Relaxed point defects in Li4Cu3Mn3Sn2O16 (Cm)

Each is one defect in a periodic cell, named by the atoms that it adds and removes. Nearby atoms may have rearranged, and its site needn't be the most stable one. Unless it was free, the lattice is the bulk crystal's, which may come from another functional.

One O vacancy (Cu9Li12Mn9O47Sn6, net moment 20 μB), relaxed in r2SCAN+U:
83
Lattice="5.0509 8.7311 0.001 -5.0509 8.7311 -0.001 14.9725 14.5518 9.568" pbc="T T T"
Li -0.054 11.638 0.019
Sn 3.268 11.643 0.077
O 4.396 13.078 0.842
O 4.401 10.214 0.856
O -0.767 7.222 0.99
O 4.286 7.334 0.988
O -0.745 10.189 0.984
O -0.751 13.094 0.968
O 1.64 2.908 1.136
O 1.605 5.835 1.075
O 1.57 8.721 1.149
O 1.538 11.639 1.112
O 1.565 14.57 1.148
O 1.609 17.456 1.095
Cu 3.276 8.729 2.084
Mn 0.768 10.137 2.141
Mn 5.858 10.219 2.108
Mn 0.762 13.141 2.126
Mn 5.858 13.075 2.088
Cu 3.271 14.557 2.082
Mn 0.785 16.01 2.141
Mn 5.839 16.01 2.138
Cu 3.296 20.373 2.126
O 4.983 8.769 2.973
O 4.985 14.519 2.958
O 5.006 20.371 3.004
O 5.091 5.825 3.212
O 5.095 11.649 3.158
O 5.101 17.455 3.213
O 2.248 10.079 3.3
O 7.237 13.044 3.312
O 2.228 13.192 3.271
O 7.236 10.258 3.356
O 2.155 15.981 3.381
O 7.221 16.034 3.371
Li 3.197 11.652 3.879
Li 8.245 14.535 3.896
Li 3.192 17.474 3.931
Li 9.994 11.618 4.798
Sn 6.638 11.674 4.77
Li 4.968 14.586 4.771
Sn 6.694 17.452 4.79
Li 10.078 17.463 4.79
Sn 6.653 23.267 4.774
O 8.379 11.768 5.673
O 8.396 23.166 5.663
O 10.819 13.001 5.806
O 8.454 17.46 5.759
O 5.803 18.965 5.823
O 10.812 21.933 5.816
O 8.217 14.588 5.908
O 5.793 15.968 5.857
O 10.861 16.078 5.87
O 13.315 17.464 5.946
O 10.86 18.851 5.856
O 8.222 20.343 5.891
Cu 9.14 15.993 6.913
Mn 11.721 17.466 6.934
Cu 9.139 18.936 6.904
Cu 14.172 18.919 6.857
Mn 6.623 20.363 6.889
Cu 9.107 21.807 6.869
Cu 14.157 21.855 6.874
Mn 11.668 23.297 6.905
Cu 9.118 24.74 6.868
O 10.069 17.468 7.828
O 15.078 20.354 7.77
O 10.021 23.299 7.784
O 12.491 12.932 8.045
O 12.58 16.202 8.127
O 12.582 18.726 8.125
O 9.786 20.387 8.069
O 12.492 21.996 8.056
O 14.837 23.272 8.079
O 12.5 24.578 8.087
O 12.5 27.812 8.071
Li 11.605 20.362 8.607
Li 16.657 23.295 8.609
Li 11.829 26.197 8.765
Li 14.973 20.401 9.535
Li 9.93 23.265 9.548
Sn 13.332 23.26 9.527
Sn 13.332 29.132 9.517
